Relaxed structures: I4/m Nb21S8(110) on C2/m As2Te3(201)

4 cells of Nb21S8(110) on 3 of As2Te3(201), with [1-11] along [010]; the film is strained by +0.6% and −3.2% in the plane and +1.3% along its normal. The learned potential PET-MAD placed the film on the substrate, for up to three pairs of terminations. DFT then relaxed up to 6 Å on each side of the interface, with the rest of the substrate held and the rest of the film rigid, and the same atoms of each slab alone.

The strained slab of I4/m Nb21S8(110) alone (84 Nb and 32 S atoms), relaxed in r2SCAN+rVV10:
116
Lattice="-12.0649 0 0 -2.0108 -12.8839 0 0 0 25.6" pbc="T T F"
S -11.157 -10.858 7.117
S -10.654 -7.637 7.117
S -10.151 -4.416 7.117
S -9.648 -1.195 7.117
Nb -3.095 -12.091 7.524
Nb -2.592 -8.87 7.524
Nb -2.09 -5.649 7.524
Nb -1.587 -2.428 7.524
Nb -9.632 -12.744 7.763
Nb -9.13 -9.523 7.763
Nb -8.627 -6.302 7.763
Nb -8.124 -3.081 7.763
S -4.686 -10.198 7.906
S -4.184 -6.977 7.906
S -3.681 -3.756 7.906
S -3.178 -0.535 7.906
Nb -12.632 -12.274 8.687
S -7.716 -11.391 8.677
Nb -12.129 -9.053 8.687
S -7.214 -8.17 8.677
Nb -11.627 -5.832 8.687
S -6.711 -4.949 8.677
Nb -11.124 -2.611 8.687
S -6.208 -1.728 8.677
Nb -2.739 -10.382 9.639
Nb -2.236 -7.161 9.639
Nb -1.733 -3.94 9.639
Nb -1.23 -0.719 9.639
Nb -10.193 -11.014 9.672
Nb -9.691 -7.793 9.672
Nb -9.188 -4.572 9.672
Nb -8.685 -1.351 9.672
Nb -5.603 -11.688 9.816
Nb -5.101 -8.467 9.816
Nb -4.598 -5.246 9.816
Nb -4.095 -2.025 9.816
S -12.553 -10.643 10.591
S -12.05 -7.422 10.591
S -11.547 -4.201 10.591
S -11.045 -0.98 10.591
Nb -7.752 -9.734 10.676
Nb -7.249 -6.513 10.676
Nb -6.746 -3.292 10.676
Nb -6.243 -0.071 10.676
S -3.346 -11.96 11.588
S -2.843 -8.739 11.588
S -2.341 -5.518 11.588
S -1.838 -2.297 11.588
Nb -11.463 -12.477 11.972
Nb -10.961 -9.256 11.972
Nb -10.458 -6.035 11.972
Nb -9.955 -2.814 11.972
S -9.307 -11.153 12.122
Nb -4.845 -10.112 12.088
S -8.804 -7.932 12.122
Nb -4.342 -6.891 12.088
S -8.301 -4.711 12.122
Nb -3.839 -3.67 12.088
S -7.799 -1.49 12.122
Nb -3.337 -0.449 12.088
Nb -13.654 -10.546 12.807
Nb -13.152 -7.325 12.807
Nb -12.649 -4.104 12.807
Nb -12.146 -0.883 12.807
Nb -7.138 -11.466 13.284
Nb -6.635 -8.245 13.284
Nb -6.132 -5.025 13.284
Nb -5.63 -1.804 13.284
Nb -3.892 -11.902 14.115
Nb -3.389 -8.681 14.115
Nb -2.886 -5.461 14.115
Nb -2.384 -2.24 14.115
Nb -10.263 -11.022 14.44
Nb -9.761 -7.801 14.44
Nb -9.258 -4.58 14.44
Nb -8.755 -1.359 14.44
S -8.088 -9.69 14.81
S -7.585 -6.469 14.81
S -7.082 -3.248 14.81
S -6.579 -0.027 14.81
Nb -12.735 -12.313 14.909
Nb -12.232 -9.092 14.909
Nb -11.729 -5.871 14.909
Nb -11.227 -2.65 14.909
Nb -5.521 -10.05 15.337
Nb -5.018 -6.829 15.337
Nb -4.516 -3.608 15.337
Nb -4.013 -0.387 15.337
Nb -2.406 -10.442 16.048
Nb -1.904 -7.221 16.048
Nb -1.401 -4 16.048
Nb -0.898 -0.779 16.048
Nb -7.693 -11.398 16.586
Nb -7.191 -8.177 16.586
Nb -6.688 -4.956 16.586
Nb -6.185 -1.735 16.586
Nb -10.258 -12.675 16.794
S -11.862 -10.781 16.763
Nb -9.755 -9.454 16.794
S -11.36 -7.56 16.763
Nb -9.252 -6.233 16.794
S -10.857 -4.339 16.763
Nb -8.75 -3.012 16.794
S -10.354 -1.118 16.763
Nb -4.591 -11.841 17.41
Nb -4.088 -8.62 17.41
Nb -3.586 -5.399 17.41
Nb -3.083 -2.178 17.41
Nb -13.72 -12.142 17.898
Nb -13.218 -8.921 17.898
Nb -12.715 -5.699 17.898
Nb -12.212 -2.478 17.898
Nb -6.256 -9.999 18.434
Nb -5.753 -6.778 18.434
Nb -5.251 -3.557 18.434
Nb -4.748 -0.336 18.434
